Relaxed structures: TcF6

Hydrostatic pressure was applied to TcF6. The atoms and the lattice relaxed at each pressure.

TcF6 (R-3), relaxed in HSE06+D3(BJ) (our DFT code):
{"group": "R-3", "cell": {"a": 5.118, "c": 13.786}, "sites": [["F", "18f", 0.0035, 0.7098, 0.0739], ["Tc", "3a", 0, 0, 0]]}

TcF6 (R-3), relaxed in LDA (SIESTA):
{"group": "R-3", "cell": {"a": 4.705, "c": 12.935}, "sites": [["F", "18f", 0.0014, 0.3176, 0.0811], ["Tc", "3a", 0, 0, 0]]}

TcF6 (R-3), at 1 GPa, relaxed in r2SCAN+D3(BJ) (our DFT code):
{"group": "R-3", "cell": {"a": 4.816, "c": 13.262}, "sites": [["F", "18f", 0.0023, 0.3108, 0.0791], ["Tc", "3a", 0, 0, 0]]}

TcF6 (R-3), at 1 GPa, relaxed in rVV10 (our DFT code):
{"group": "R-3", "cell": {"a": 4.842, "c": 13.309}, "sites": [["F", "18f", 0.0021, 0.6881, 0.0801], ["Tc", "3a", 0, 0, 0]]}

TcF6 (R-3), at 1 GPa, relaxed in LDA (SIESTA):
{"group": "R-3", "cell": {"a": 4.651, "c": 12.828}, "sites": [["F", "18f", 0.0014, 0.6804, 0.0818], ["Tc", "3a", 0, 0, 0]]}

TcF6 (R-3), at 2 GPa, relaxed in r2SCAN+D3(BJ) (our DFT code):
{"group": "R-3", "cell": {"a": 4.75, "c": 13.103}, "sites": [["F", "18f", 0.0019, 0.6872, 0.08], ["Tc", "3a", 0, 0, 0]]}

TcF6 (R-3), at 2 GPa, relaxed in rVV10 (our DFT code):
{"group": "R-3", "cell": {"a": 4.781, "c": 13.164}, "sites": [["F", "18f", 0.0019, 0.3176, 0.081], ["Tc", "3a", 0, 0, 0]]}

TcF6 (R-3), at 2 GPa, relaxed in LDA (SIESTA):
{"group": "R-3", "cell": {"a": 4.61, "c": 12.739}, "sites": [["F", "18f", 0.0012, 0.3235, 0.0823], ["Tc", "3a", 0, 0, 0]]}

TcF6 (R-3), at 4 GPa, relaxed in r2SCAN+D3(BJ) (our DFT code) (doubtful):
{"group": "R-3", "cell": {"a": 4.659, "c": 12.884}, "sites": [["F", "18f", 0.0015, 0.6814, 0.0813], ["Tc", "3a", 0, 0, 0]]}

TcF6 (R-3), at 4 GPa, relaxed in rVV10 (our DFT code):
{"group": "R-3", "cell": {"a": 4.693, "c": 12.961}, "sites": [["F", "18f", 0.0015, 0.6788, 0.0821], ["Tc", "3a", 0, 0, 0]]}

TcF6 (R-3), at 4 GPa, relaxed in LDA (SIESTA):
{"group": "R-3", "cell": {"a": 4.545, "c": 12.598}, "sites": [["F", "18f", 0.0009, 0.3275, 0.0832], ["Tc", "3a", 0, 0, 0]]}
